Relaxed point defects in RuS4BiCu (P21)

Each is one defect in a periodic cell, named by the atoms that it adds and removes. Nearby atoms may have rearranged, and its site needn't be the most stable one. Unless it was free, the lattice is the bulk crystal's, which may come from another functional.

One Bi vacancy (Bi7Cu8Ru8S32, charge +1), loosely relaxed in r2SCAN:
55
Lattice="4.1424 -5.6936 8.93 -4.1424 -5.6936 -8.93 11.3195 0 1.73" pbc="T T T"
S -0.66 -5.653 -5.929
S 5.074 -5.371 -5.122
Bi 2.484 -5.566 -4.799
Bi 8.02 -5.86 -3.998
Bi -1.01 -2.76 -3.294
Bi -0.959 -8.411 -3.22
Bi 4.814 -2.628 -2.488
Bi 4.73 -8.489 -2.38
S -0.686 -5.916 -2.445
S 2.194 -2.707 -2.209
S 2.129 -8.171 -2.089
Cu 1.532 -6.035 -2.144
S 4.976 -5.995 -1.619
S 7.785 -8.248 -1.254
Cu 7.198 -6.087 -1.286
S 7.752 -2.503 -1.221
S 2.174 -10.691 -0.253
S 2.105 -5.049 -0.122
Ru 1.438 -8.509 0.216
S 5.008 -3.48 0.188
Ru 1.438 -2.804 0.172
S 4.981 -9.142 0.301
S 0.674 -0.617 0.499
Ru 4.224 -11.347 0.621
S 7.819 -10.69 0.645
S 0.661 -6.317 0.743
Ru 4.224 -5.651 0.707
S 7.824 -4.995 0.671
S 3.504 -2.147 0.928
S 10.649 -9.164 1.132
Ru 7.089 -8.49 1.084
S 3.474 -7.864 1.136
S 10.635 -3.48 1.139
Ru 7.069 -2.809 1.115
Ru 9.886 -11.357 1.477
S 6.35 -6.325 1.459
S 6.319 -0.6 1.461
Ru 9.879 -5.662 1.576
S 9.163 -2.159 1.946
S 9.152 -7.855 1.963
S 3.742 -5.136 2.889
Cu 4.123 -9.197 3.022
Cu 4.051 -2.911 3.035
S 6.303 -8.793 3.345
S 6.309 -3.042 3.354
S 9.077 -5.425 3.849
Cu 9.885 -8.92 3.897
Cu 10.006 -3.455 3.878
Bi 6.371 -5.569 4.098
S 12.075 -8.953 4.217
S 12.121 -2.987 4.167
S 3.466 -5.958 6.383
Cu 5.648 -6.295 6.81
S 9.124 -5.843 7.266
Cu 11.287 -6.071 7.668

One Bi vacancy (Bi7Cu8Ru8S32, charge +3), loosely relaxed in r2SCAN:
55
Lattice="4.1424 -5.6936 8.93 -4.1424 -5.6936 -8.93 11.3195 0 1.73" pbc="T T T"
S -0.659 -5.542 -5.988
S 5.029 -5.452 -5.1
Bi 2.43 -5.562 -4.79
Bi 8.047 -5.803 -4.018
Bi -1.027 -2.731 -3.293
Bi -0.978 -8.43 -3.219
Bi 4.798 -2.672 -2.461
Bi 4.781 -8.47 -2.385
S -0.635 -5.959 -2.394
S 2.156 -8.3 -2.159
S 2.179 -2.645 -2.162
Cu 1.591 -6.19 -2.041
S 4.966 -5.98 -1.62
Cu 7.19 -6.115 -1.301
S 7.775 -8.271 -1.24
S 7.728 -2.444 -1.207
S 2.176 -10.7 -0.265
S 2.103 -5.027 -0.093
Ru 1.445 -8.518 0.194
S 4.998 -3.474 0.194
Ru 1.428 -2.803 0.192
S 4.99 -9.148 0.288
S 0.676 -0.605 0.51
S 7.823 -4.995 0.645
S 7.825 -10.686 0.681
S 0.668 -6.327 0.72
Ru 4.228 -5.658 0.695
S 3.506 -2.145 0.952
S 10.65 -9.168 1.138
Ru 7.1 -8.49 1.11
S 3.486 -7.871 1.102
S 10.638 -3.473 1.13
Ru 7.071 -2.806 1.11
S 6.361 -6.322 1.445
Ru 9.884 -11.362 1.498
S 6.32 -0.596 1.478
Ru 9.901 -5.686 1.603
S 9.164 -2.162 1.945
S 9.164 -7.868 1.973
S 3.743 -5.239 2.909
Cu 4.146 -9.116 3.023
Cu 3.973 -3.031 3.026
S 6.238 -3.078 3.296
S 6.314 -8.765 3.367
S 9.057 -5.273 3.778
Cu 9.879 -9.044 3.876
Cu 9.993 -3.318 3.908
Bi 6.334 -5.59 4.08
S 12.053 -8.896 4.183
S 12.135 -2.975 4.191
S 3.43 -5.923 6.396
Cu 5.611 -6.249 6.779
S 9.187 -5.891 7.273
Cu 11.387 -5.96 7.637
Ru 8.382 -5.663 9.521

One Bi vacancy (Bi7Cu8Ru8S32, charge -1, atomic moments summing to 1.7 μB), loosely relaxed in r2SCAN:
55
Lattice="4.1424 -5.6936 8.93 -4.1424 -5.6936 -8.93 11.3195 0 1.73" pbc="T T T"
S -0.637 -5.502 -5.945
S 5.043 -5.393 -5.102
Bi 2.446 -5.597 -4.805
Bi 8.06 -5.799 -3.991
Bi -0.974 -8.418 -3.258
Bi -0.976 -2.732 -3.292
S -0.66 -5.927 -2.472
Bi 4.78 -2.678 -2.454
Bi 4.756 -8.468 -2.407
S 2.169 -2.66 -2.168
S 2.147 -8.213 -2.139
Cu 1.544 -6.074 -2.12
S 4.965 -5.954 -1.653
Cu 7.186 -6.04 -1.327
S 7.773 -2.546 -1.26
S 7.773 -8.212 -1.249
S 2.175 -10.694 -0.259
S 2.114 -5.041 -0.125
Ru 1.438 -8.509 0.187
S 5.006 -3.473 0.231
Ru 1.428 -2.789 0.205
S 4.986 -9.155 0.284
S 0.673 -0.615 0.517
Ru 4.228 -11.353 0.631
S 7.828 -10.687 0.642
Ru 4.235 -5.661 0.694
S 7.836 -5 0.656
S 0.663 -6.309 0.753
S 3.497 -2.144 1.004
S 10.662 -9.158 1.122
Ru 7.092 -8.495 1.074
S 3.477 -7.854 1.104
Ru 7.084 -2.812 1.087
S 10.644 -3.482 1.153
S 6.347 -6.329 1.438
S 6.322 -0.615 1.444
Ru 9.887 -11.346 1.492
Ru 9.884 -5.667 1.542
S 9.154 -7.853 1.952
S 9.163 -2.159 1.954
Cu 4.119 -9.042 3.037
S 3.706 -5.319 2.95
Cu 4.043 -3.123 3.037
S 6.326 -8.799 3.361
S 6.307 -3.036 3.356
S 9.078 -5.433 3.842
Cu 9.849 -8.943 3.896
Cu 9.989 -3.444 3.917
Bi 6.392 -5.564 4.087
S 12.042 -8.918 4.201
S 12.105 -2.963 4.233
S 3.466 -5.937 6.4
Cu 5.669 -6.217 6.76
S 9.119 -5.882 7.262
Cu 11.268 -6.128 7.707

One Bi vacancy (Bi7Cu8Ru8S32, charge -3), loosely relaxed in r2SCAN:
55
Lattice="4.1424 -5.6936 8.93 -4.1424 -5.6936 -8.93 11.3195 0 1.73" pbc="T T T"
S -0.624 -5.444 -5.947
S 5.031 -5.396 -5.094
Bi 2.431 -5.629 -4.804
Bi 8.072 -5.806 -3.982
Bi -0.975 -8.441 -3.303
Bi -0.954 -2.724 -3.288
S -0.664 -5.937 -2.493
Bi 4.781 -8.464 -2.437
Bi 4.751 -2.712 -2.427
S 2.16 -8.235 -2.161
Cu 1.531 -6.103 -2.096
S 2.148 -2.615 -2.135
S 4.95 -5.937 -1.676
Cu 7.177 -6.027 -1.359
S 7.762 -8.205 -1.252
S 7.785 -2.564 -1.288
S 2.176 -10.709 -0.274
S 2.116 -5.041 -0.122
Ru 1.431 -8.518 0.175
Ru 1.433 -2.784 0.226
S 4.992 -9.16 0.279
S 5.012 -3.489 0.265
S 0.672 -0.625 0.513
Ru 4.232 -11.357 0.641
S 7.836 -10.684 0.637
S 7.837 -5.004 0.633
Ru 4.259 -5.664 0.685
S 0.659 -6.314 0.76
S 10.667 -9.159 1.113
Ru 7.104 -8.504 1.067
S 3.477 -7.841 1.081
Ru 7.101 -2.805 1.063
S 3.499 -2.155 1.058
S 10.662 -3.483 1.157
S 6.335 -6.331 1.414
S 6.321 -0.626 1.429
Ru 9.884 -11.338 1.493
Ru 9.886 -5.657 1.523
S 9.159 -7.839 1.943
S 9.168 -2.16 1.948
Cu 4.114 -8.975 3.04
S 3.722 -5.408 3.024
Cu 4.076 -3.199 3.058
S 6.333 -8.803 3.367
S 6.337 -2.97 3.378
S 9.059 -5.424 3.83
Cu 9.815 -8.943 3.902
Cu 9.987 -3.431 3.944
Bi 6.34 -5.506 4.081
S 12.014 -8.926 4.19
S 12.101 -2.945 4.296
S 3.464 -5.926 6.404
Cu 5.685 -6.15 6.7
S 9.117 -5.909 7.267
Cu 11.256 -6.159 7.74

One Bi vacancy (Bi7Cu8Ru8S32, charge -5), relaxed in r2SCAN:
55
Lattice="4.1424 -5.6936 8.93 -4.1424 -5.6936 -8.93 11.3195 0 1.73" pbc="T T T"
S -0.527 -5.356 -6.02
S 4.996 -5.419 -5.097
Bi 2.371 -5.596 -4.781
Bi 8.177 -5.808 -3.938
Bi -0.939 -8.491 -3.311
Bi -0.992 -2.627 -3.329
Bi 4.713 -8.366 -2.481
S -0.675 -5.953 -2.508
Bi 4.777 -2.729 -2.455
Cu 1.534 -6.01 -2.15
S 2.114 -8.182 -2.13
S 2.136 -2.646 -2.138
S 4.988 -5.887 -1.679
Cu 7.229 -6.049 -1.392
S 7.775 -8.235 -1.275
S 7.729 -2.576 -1.315
S 2.173 -10.719 -0.283
S 2.109 -5.061 -0.104
Ru 1.437 -8.535 0.197
S 4.997 -9.187 0.254
S 5.01 -3.501 0.267
Ru 1.424 -2.802 0.272
S 0.675 -0.638 0.531
S 7.842 -10.703 0.628
S 7.852 -5.027 0.637
Ru 4.277 -5.685 0.673
S 0.663 -6.34 0.798
S 10.679 -9.178 1.133
Ru 7.092 -8.525 1.064
S 3.5 -7.875 1.109
Ru 7.095 -2.842 1.057
S 3.488 -2.151 1.064
S 10.665 -3.524 1.224
S 6.337 -6.349 1.412
S 6.326 -0.658 1.401
Ru 9.904 -11.356 1.485
Ru 9.884 -5.698 1.554
S 9.147 -7.859 1.947
S 9.172 -2.185 1.955
S 3.759 -5.396 3.023
Cu 4.113 -3.189 3.039
Cu 4.031 -8.825 3.178
S 6.316 -8.78 3.349
S 6.374 -2.992 3.392
S 9.097 -5.404 3.822
Cu 9.801 -8.973 3.894
Cu 9.942 -3.357 3.998
Bi 6.392 -5.542 4.106
S 11.999 -8.958 4.201
S 12.094 -2.955 4.317
S 3.442 -5.836 6.383
Cu 5.651 -6.187 6.685
S 9.082 -5.9 7.196
Cu 11.212 -6.157 7.717
Ru 8.382 -5.688 9.538

One Bi vacancy (Bi7Cu8Ru8S32, charge +2, atomic moments summing to 0.9 μB), loosely relaxed in r2SCAN:
55
Lattice="4.1424 -5.6936 8.93 -4.1424 -5.6936 -8.93 11.3195 0 1.73" pbc="T T T"
S -0.67 -5.728 -5.903
S 5.088 -5.358 -5.143
Bi 2.507 -5.555 -4.818
Bi 8.002 -5.858 -3.99
Bi -1.015 -2.745 -3.315
Bi -0.932 -8.448 -3.216
Bi 4.81 -2.626 -2.486
Bi 4.694 -8.488 -2.381
S -0.619 -5.963 -2.406
S 2.19 -2.747 -2.201
S 2.086 -8.161 -2.076
Cu 1.641 -5.977 -2.125
S 4.922 -5.98 -1.631
S 7.807 -8.255 -1.262
Cu 7.127 -6.148 -1.268
S 7.747 -2.512 -1.224
S 2.172 -10.691 -0.245
S 2.095 -5.042 -0.072
Ru 1.438 -8.516 0.222
S 5.003 -3.479 0.185
Ru 1.429 -2.798 0.191
S 4.98 -9.136 0.299
S 0.671 -0.611 0.51
Ru 4.218 -11.349 0.624
S 7.822 -10.699 0.628
Ru 4.219 -5.635 0.738
S 7.807 -4.992 0.666
S 0.65 -6.313 0.79
S 3.492 -2.14 0.907
S 10.651 -9.18 1.132
Ru 7.094 -8.491 1.073
S 3.474 -7.865 1.148
S 10.636 -3.47 1.11
Ru 7.067 -2.81 1.109
S 6.349 -6.328 1.456
Ru 9.904 -5.681 1.527
S 6.325 -0.6 1.454
S 9.16 -2.173 1.944
S 9.158 -7.872 1.951
S 3.77 -5.009 2.879
Cu 4.146 -9.289 2.971
Cu 4.114 -2.766 3.021
S 6.301 -8.79 3.331
S 6.339 -3.028 3.371
S 9.042 -5.428 3.826
Cu 9.894 -8.907 3.904
Cu 9.965 -3.453 3.894
Bi 6.36 -5.568 4.105
S 12.081 -8.949 4.228
S 12.071 -2.976 4.162
S 3.483 -5.962 6.381
Cu 5.664 -6.326 6.822
S 9.109 -5.836 7.269
Cu 11.27 -6.087 7.649
Ru 14.031 -5.67 10.401

One Bi vacancy (Bi7Cu8Ru8S32, charge -2, atomic moments summing to 0.9 μB), loosely relaxed in r2SCAN:
55
Lattice="4.1424 -5.6936 8.93 -4.1424 -5.6936 -8.93 11.3195 0 1.73" pbc="T T T"
S -0.625 -5.461 -5.944
S 5.034 -5.387 -5.106
Bi 2.437 -5.613 -4.803
Bi 8.064 -5.812 -3.986
Bi -0.989 -8.436 -3.285
Bi -0.957 -2.732 -3.285
S -0.674 -5.936 -2.487
Bi 4.768 -8.46 -2.418
Bi 4.752 -2.699 -2.443
S 2.148 -8.218 -2.145
Cu 1.522 -6.084 -2.109
S 2.149 -2.625 -2.14
S 4.945 -5.94 -1.661
Cu 7.174 -6.032 -1.347
S 7.784 -2.567 -1.277
S 7.756 -8.211 -1.249
S 2.176 -10.707 -0.269
S 2.118 -5.04 -0.123
Ru 1.44 -8.514 0.182
S 5.005 -3.475 0.241
Ru 1.439 -2.792 0.227
S 4.995 -9.157 0.282
S 0.674 -0.623 0.515
Ru 4.231 -11.351 0.641
S 7.836 -10.688 0.634
S 7.834 -5.005 0.64
S 0.663 -6.316 0.745
Ru 4.256 -5.659 0.694
S 3.501 -2.142 1.04
S 10.667 -9.162 1.111
Ru 7.107 -8.505 1.076
S 3.486 -7.843 1.087
Ru 7.087 -2.813 1.072
S 10.66 -3.473 1.158
S 6.342 -6.337 1.424
S 6.325 -0.619 1.432
Ru 9.889 -11.343 1.492
Ru 9.882 -5.646 1.529
S 9.168 -7.84 1.936
S 9.161 -2.162 1.952
Cu 4.107 -8.988 3.044
S 3.72 -5.38 2.996
Cu 4.045 -3.194 3.037
S 6.329 -8.8 3.369
S 6.307 -3.017 3.352
S 9.088 -5.422 3.836
Cu 9.836 -8.937 3.895
Cu 10.004 -3.427 3.958
Bi 6.395 -5.544 4.079
S 12.03 -8.921 4.187
S 12.111 -2.944 4.29
S 3.459 -5.934 6.398
Cu 5.674 -6.164 6.714
S 9.111 -5.9 7.267
Cu 11.253 -6.163 7.732

One Bi vacancy (Bi7Cu8Ru8S32, charge -4, atomic moments summing to 0.7 μB), loosely relaxed in r2SCAN:
55
Lattice="4.1424 -5.6936 8.93 -4.1424 -5.6936 -8.93 11.3195 0 1.73" pbc="T T T"
S -0.586 -5.385 -5.986
S 5.024 -5.405 -5.102
Bi 2.415 -5.62 -4.803
Bi 8.121 -5.79 -3.95
Bi -0.945 -8.45 -3.293
Bi -0.981 -2.666 -3.339
Bi 4.754 -8.434 -2.457
S -0.668 -5.944 -2.487
Bi 4.749 -2.716 -2.437
S 2.139 -8.205 -2.155
Cu 1.538 -6.046 -2.139
S 2.133 -2.643 -2.129
S 4.979 -5.917 -1.693
Cu 7.209 -6.037 -1.357
S 7.776 -8.221 -1.262
S 7.748 -2.572 -1.31
S 2.173 -10.713 -0.28
S 2.109 -5.054 -0.11
Ru 1.438 -8.521 0.174
S 4.988 -9.171 0.259
S 5.014 -3.491 0.254
Ru 1.429 -2.792 0.263
S 0.679 -0.632 0.537
Ru 4.233 -11.367 0.625
S 7.842 -10.7 0.635
S 7.85 -5.009 0.648
Ru 4.273 -5.677 0.66
S 0.66 -6.333 0.785
S 10.678 -9.174 1.113
Ru 7.093 -8.521 1.06
S 3.489 -7.854 1.088
Ru 7.095 -2.82 1.057
S 3.497 -2.152 1.063
S 10.655 -3.501 1.223
S 6.34 -6.34 1.415
S 6.32 -0.638 1.419
Ru 9.904 -11.352 1.48
Ru 9.883 -5.681 1.557
S 9.153 -7.856 1.936
S 9.165 -2.169 1.969
S 3.748 -5.388 3.003
Cu 4.045 -8.857 3.121
Cu 4.101 -3.184 3.05
S 6.31 -8.804 3.349
S 6.36 -2.986 3.388
S 9.061 -5.443 3.84
Cu 9.807 -8.957 3.894
Cu 10.008 -3.451 3.981
Bi 6.347 -5.524 4.091
S 12.004 -8.946 4.181
S 12.125 -2.936 4.326
S 3.45 -5.869 6.372
Cu 5.655 -6.182 6.696
S 9.089 -5.9 7.235
Cu 11.226 -6.162 7.725

One Cu vacancy (Bi8Cu7Ru8S32, charge -1), relaxed in r2SCAN:
55
Lattice="4.1424 -5.6936 8.93 -4.1424 -5.6936 -8.93 11.3195 0 1.73" pbc="T T T"
S -0.594 -5.439 -5.927
S 5.022 -5.437 -5.071
Bi 2.396 -5.479 -4.819
Bi 8.191 -5.582 -3.934
Bi -0.933 -8.427 -3.269
Bi -0.895 -2.747 -3.3
S -0.683 -5.934 -2.514
Bi 4.749 -8.451 -2.357
Bi 4.746 -2.715 -2.413
Cu 1.526 -6.12 -2.178
S 2.145 -8.268 -2.14
S 2.146 -2.564 -2.132
S 4.977 -5.935 -1.655
S 7.783 -8.267 -1.255
Cu 7.183 -6.113 -1.307
S 7.826 -2.565 -1.267
S 2.172 -10.697 -0.208
S 2.172 -5.004 -0.233
Ru 1.431 -8.502 0.192
Ru 1.432 -2.81 0.195
S 4.997 -3.466 0.253
S 4.954 -9.148 0.358
S 0.663 -6.327 0.571
Ru 4.225 -5.648 0.636
S 7.825 -5.007 0.645
S 0.663 -0.628 0.599
Ru 4.222 -11.349 0.674
S 7.821 -10.695 0.664
S 10.659 -9.169 1.134
Ru 7.084 -8.496 1.098
S 3.484 -7.839 1.106
S 10.653 -3.469 1.096
Ru 7.097 -2.805 1.07
S 3.495 -2.157 1.066
S 6.31 -6.325 1.447
Ru 9.886 -11.357 1.526
Ru 9.885 -5.665 1.504
S 6.318 -0.623 1.471
S 9.151 -7.855 1.942
S 9.157 -2.162 1.941
S 3.518 -5.371 2.97
Cu 4.13 -3.207 3.051
S 6.352 -8.73 3.399
S 6.343 -3.116 3.364
S 9.17 -5.41 3.84
Cu 9.795 -8.982 3.905
Cu 9.781 -3.257 3.924
Bi 6.571 -5.62 4.106
S 12.001 -8.782 4.227
S 11.991 -3.11 4.225
Bi 12.257 -5.603 4.965
S 3.463 -5.946 6.424
Cu 5.672 -6.11 6.769
S 9.126 -5.91 7.3
Cu 11.333 -6.117 7.633

One Ru vacancy (Bi8Cu8Ru7S32, charge -2), loosely relaxed in r2SCAN:
55
Lattice="4.1424 -5.6936 8.93 -4.1424 -5.6936 -8.93 11.3195 0 1.73" pbc="T T T"
S -0.809 -5.471 -5.665
S 5.012 -5.401 -5.103
Bi 2.418 -5.616 -4.893
Bi 8.012 -5.571 -3.918
Bi -0.902 -8.379 -3.275
Bi -0.898 -2.767 -3.268
Bi 4.759 -8.375 -2.39
S -0.648 -5.915 -2.445
Bi 4.766 -2.705 -2.397
S 2.148 -8.26 -2.127
Cu 1.564 -6.106 -2.149
S 2.165 -2.555 -2.13
S 4.962 -5.886 -1.624
S 7.825 -8.22 -1.278
Cu 7.173 -6.081 -1.3
S 7.816 -2.581 -1.24
S 2.167 -10.713 -0.157
S 2.183 -5.005 -0.184
S 5.022 -9.139 0.161
Ru 1.424 -8.522 0.19
Ru 1.465 -2.827 0.228
S 4.955 -3.445 0.331
S 7.818 -10.724 0.643
S 0.668 -6.329 0.579
S 0.691 -0.593 0.569
Ru 4.231 -5.677 0.682
S 7.833 -4.996 0.657
Ru 7.096 -8.485 1.043
S 3.529 -7.899 1.03
S 10.657 -9.163 1.123
S 10.684 -3.461 1.146
Ru 7.109 -2.807 1.099
S 3.521 -2.165 1.147
S 6.333 -0.619 1.437
Ru 9.884 -11.344 1.501
S 6.331 -6.328 1.458
Ru 9.898 -5.643 1.529
S 9.152 -7.844 1.936
S 9.165 -2.148 1.934
Cu 4.086 -9.133 2.92
S 3.511 -5.497 3.013
Cu 4.141 -3.354 3.037
S 6.276 -8.818 3.302
S 6.348 -3.113 3.389
S 9.215 -5.353 3.795
Cu 9.776 -8.944 3.9
Cu 9.807 -3.187 3.909
Bi 6.64 -5.601 4.139
S 11.98 -8.756 4.237
S 12.013 -3.093 4.245
Bi 12.21 -5.612 4.984
S 3.461 -5.931 6.407
Cu 5.668 -6.103 6.825
S 9.171 -5.928 7.024
Cu 11.252 -6.138 7.669

One S vacancy (Bi8Cu8Ru8S31, charge +2), loosely relaxed in r2SCAN:
55
Lattice="4.1424 -5.6936 8.93 -4.1424 -5.6936 -8.93 11.3195 0 1.73" pbc="T T T"
S 5.102 -5.237 -5.16
Bi 2.43 -5.644 -4.782
Bi 7.517 -5.695 -3.981
Bi -0.966 -8.479 -3.271
Bi -0.953 -2.751 -3.263
S -0.663 -5.963 -2.607
Bi 4.746 -8.486 -2.391
Bi 4.716 -2.775 -2.349
Cu 1.524 -6.185 -2.156
S 2.148 -8.325 -2.15
S 2.139 -2.608 -2.119
S 4.932 -5.934 -1.675
Cu 7.121 -6.12 -1.293
S 7.778 -2.573 -1.268
S 7.768 -8.265 -1.24
S 2.175 -10.731 -0.19
S 2.179 -5.037 -0.212
Ru 1.432 -8.548 0.191
Ru 1.439 -2.839 0.209
S 5.017 -9.196 0.276
S 5.002 -3.491 0.323
S 0.671 -6.361 0.554
Ru 4.233 -5.676 0.643
S 7.843 -5.011 0.631
S 0.667 -0.677 0.56
S 7.833 -10.702 0.66
S 3.504 -7.901 1.019
S 10.66 -9.186 1.115
Ru 7.08 -8.52 1.09
S 10.671 -3.492 1.117
Ru 7.101 -2.816 1.079
S 3.484 -2.141 1.112
S 6.327 -0.649 1.442
Ru 9.887 -11.36 1.488
S 6.355 -6.323 1.471
Ru 9.9 -5.674 1.469
S 9.166 -7.852 1.922
S 9.169 -2.164 1.942
S 3.482 -5.549 2.984
Cu 4.239 -3.442 3.017
Cu 4.379 -7.67 3.202
S 6.3 -8.828 3.385
S 6.39 -3.085 3.385
S 9.264 -5.39 3.802
Cu 9.866 -3.207 3.914
Cu 9.863 -8.708 3.959
S 12.106 -8.895 4.248
Bi 6.672 -5.574 4.156
S 12.071 -3.131 4.263
Bi 12.144 -5.661 4.966
S 3.472 -5.958 6.42
Cu 5.674 -6.162 6.781
S 9.103 -5.933 7.312
Cu 11.313 -6.124 7.651
Ru 8.411 -5.682 9.511

One S vacancy (Bi8Cu8Ru8S31, charge -2), loosely relaxed in r2SCAN:
55
Lattice="4.1424 -5.6936 8.93 -4.1424 -5.6936 -8.93 11.3195 0 1.73" pbc="T T T"
Bi -1.986 -5.23 -5.573
S 5.005 -5.514 -5.035
Bi 2.432 -5.598 -4.833
Bi -0.984 -8.566 -3.26
Bi -0.937 -2.84 -3.348
S -0.661 -5.972 -2.503
Bi 4.8 -8.362 -2.414
Bi 4.733 -2.744 -2.369
S 2.188 -8.268 -2.197
Cu 1.538 -6.15 -2.122
S 2.118 -2.541 -2.113
S 5.017 -5.875 -1.63
Cu 7.243 -5.999 -1.355
S 7.784 -2.577 -1.29
S 7.758 -8.178 -1.248
S 2.096 -10.715 -0.246
S 2.164 -4.974 -0.215
Ru 1.418 -8.473 0.157
Ru 1.417 -2.801 0.235
S 4.972 -9.156 0.279
S 4.963 -3.438 0.296
S 0.656 -6.324 0.562
Ru 4.155 -11.292 0.703
S 7.789 -10.682 0.658
Ru 4.214 -5.633 0.657
S 7.818 -4.99 0.654
S 0.624 -0.596 0.652
S 3.483 -7.83 1.036
Ru 7.076 -8.497 1.081
S 10.639 -3.485 1.144
Ru 7.068 -2.801 1.064
S 10.626 -9.152 1.17
S 3.402 -2.068 1.188
S 6.301 -6.311 1.448
Ru 9.842 -11.33 1.504
Ru 9.866 -5.651 1.543
S 6.25 -0.611 1.477
S 9.145 -2.149 1.914
S 9.131 -7.842 1.982
Cu 4.144 -9.351 2.891
S 3.5 -5.423 2.988
Cu 4.064 -3.252 3.063
S 6.274 -8.814 3.337
S 6.292 -3.098 3.344
Cu 9.895 -9.149 3.835
S 9.157 -5.369 3.851
Cu 9.774 -3.2 3.918
Bi 6.559 -5.584 4.127
S 12.058 -8.826 4.16
S 11.973 -3.159 4.241
Bi 12.216 -5.664 4.961
S 3.392 -5.781 6.372
Cu 5.569 -6.119 6.733
S 9.087 -5.947 7.364
Cu 11.301 -6.127 7.663

One S vacancy (Bi8Cu8Ru8S31, charge -4), loosely relaxed in r2SCAN:
55
Lattice="4.1424 -5.6936 8.93 -4.1424 -5.6936 -8.93 11.3195 0 1.73" pbc="T T T"
Bi -1.499 -5.8 -5.643
S 4.999 -5.465 -5.066
Bi 2.367 -5.586 -4.825
Bi -0.972 -8.353 -3.3
Bi -0.956 -2.851 -3.34
S -0.701 -5.858 -2.459
Bi 4.776 -8.394 -2.426
Bi 4.773 -2.714 -2.441
S 2.143 -8.294 -2.166
S 2.133 -2.54 -2.165
Cu 1.495 -6.173 -2.112
S 4.938 -5.887 -1.685
S 7.726 -8.213 -1.316
S 7.759 -2.554 -1.294
Cu 7.102 -6.087 -1.238
S 2.079 -10.703 -0.193
S 2.158 -4.97 -0.228
S 4.977 -3.455 0.227
Ru 1.388 -2.795 0.187
S 4.952 -9.163 0.297
Ru 1.41 -8.453 0.256
S 7.81 -10.69 0.644
S 0.65 -6.307 0.58
Ru 4.217 -5.634 0.632
Ru 4.176 -11.318 0.668
S 7.814 -4.978 0.658
S 0.617 -0.616 0.692
Ru 7.055 -2.799 1.046
Ru 7.07 -8.512 1.053
S 3.47 -7.818 1.098
S 10.625 -3.476 1.143
S 3.404 -2.083 1.111
S 10.621 -9.17 1.256
S 6.3 -6.321 1.428
S 6.249 -0.608 1.45
Ru 9.839 -11.362 1.525
Ru 9.866 -5.639 1.545
S 9.113 -2.139 1.919
S 9.114 -7.847 2.002
Cu 4.21 -9.465 2.898
S 3.557 -5.209 2.927
Cu 3.951 -2.919 3.153
S 6.31 -8.79 3.332
S 6.258 -3.098 3.307
S 9.091 -5.394 3.881
Cu 9.74 -3.254 3.894
Cu 9.999 -9.137 3.963
Bi 6.483 -5.58 4.123
S 11.935 -3.215 4.184
S 12.123 -8.697 4.299
Bi 12.295 -5.727 4.996
S 3.413 -5.89 6.375
Cu 5.593 -6.108 6.774
S 9.094 -5.9 7.283
Cu 11.314 -6.071 7.59

One S vacancy (Bi8Cu8Ru8S31, charge +1, atomic moments summing to 0.8 μB), relaxed in r2SCAN:
55
Lattice="4.1424 -5.6936 8.93 -4.1424 -5.6936 -8.93 11.3195 0 1.73" pbc="T T T"
Ru 5.72 -5.674 -7.373
S 4.942 -5.437 -5.055
Bi 2.377 -5.584 -4.852
Bi 8.522 -5.621 -3.955
Bi -0.973 -8.501 -3.246
Bi -0.913 -2.722 -3.235
S -0.666 -5.985 -2.567
Bi 4.768 -8.391 -2.407
Bi 4.712 -2.806 -2.378
S 2.152 -8.304 -2.158
Cu 1.535 -6.157 -2.149
S 2.121 -2.592 -2.106
S 4.966 -5.883 -1.646
Cu 7.208 -6.03 -1.488
S 7.807 -2.58 -1.27
S 7.761 -8.212 -1.234
S 2.139 -10.739 -0.223
S 2.161 -5.025 -0.213
S 5.001 -9.19 0.248
Ru 1.421 -8.537 0.185
Ru 1.42 -2.836 0.233
S 4.985 -3.483 0.298
S 0.654 -6.361 0.562
Ru 4.222 -5.669 0.638
S 7.828 -5.022 0.599
S 7.818 -10.706 0.662
S 0.641 -0.653 0.66
S 3.485 -7.885 0.998
Ru 7.074 -8.513 1.079
S 10.654 -3.495 1.139
Ru 7.084 -2.822 1.068
S 3.47 -2.139 1.12
S 10.631 -9.187 1.152
S 6.338 -6.313 1.436
S 6.292 -0.646 1.425
Ru 9.881 -5.682 1.485
S 9.145 -7.863 1.959
S 9.146 -2.177 1.952
S 3.455 -5.55 3.001
Cu 4.151 -3.388 3.039
Cu 4.273 -7.742 3.168
S 6.267 -8.756 3.372
S 6.339 -3.104 3.361
S 9.227 -5.37 3.804
Cu 9.863 -9.046 3.898
Cu 9.829 -3.203 3.937
Bi 6.647 -5.582 4.126
S 12.068 -8.879 4.223
S 12.045 -3.146 4.275
Bi 12.137 -5.664 4.968
S 3.464 -5.946 6.48
Cu 5.676 -6.135 6.76
S 9.095 -5.955 7.312
Cu 11.307 -6.139 7.645
Ru 8.368 -5.666 9.52
